Relaxed surfaces of MgPd5Te2 (I4/mmm)

Miller indices refer to the conventional cell with roughly a = 4.0 Å, c = 19.0 Å. A slab's termination, or an adsorbate's site, needn't be the most stable one. Unless it was free, the lattice is the bulk crystal's, which may come from another functional.

A (001) slab (2 Mg, 10 Pd and 4 Te atoms), relaxed in PBEsol:
16
Lattice="3.9619 0 0 0 3.9619 0 0 0 31.3401" pbc="T T F"
Te 0 0 7.199
Pd 1.981 0 8.88
Pd 0 1.981 8.88
Pd 0 0 10.807
Mg 1.981 1.981 10.817
Pd 1.981 0 12.747
Pd 0 1.981 12.747
Te 0 0 14.447
Te 1.981 1.981 16.893
Pd 1.981 0 18.593
Pd 0 1.981 18.593
Mg 0 0 20.523
Pd 1.981 1.981 20.533
Pd 1.981 0 22.46
Pd 0 1.981 22.46
Te 1.981 1.981 24.141
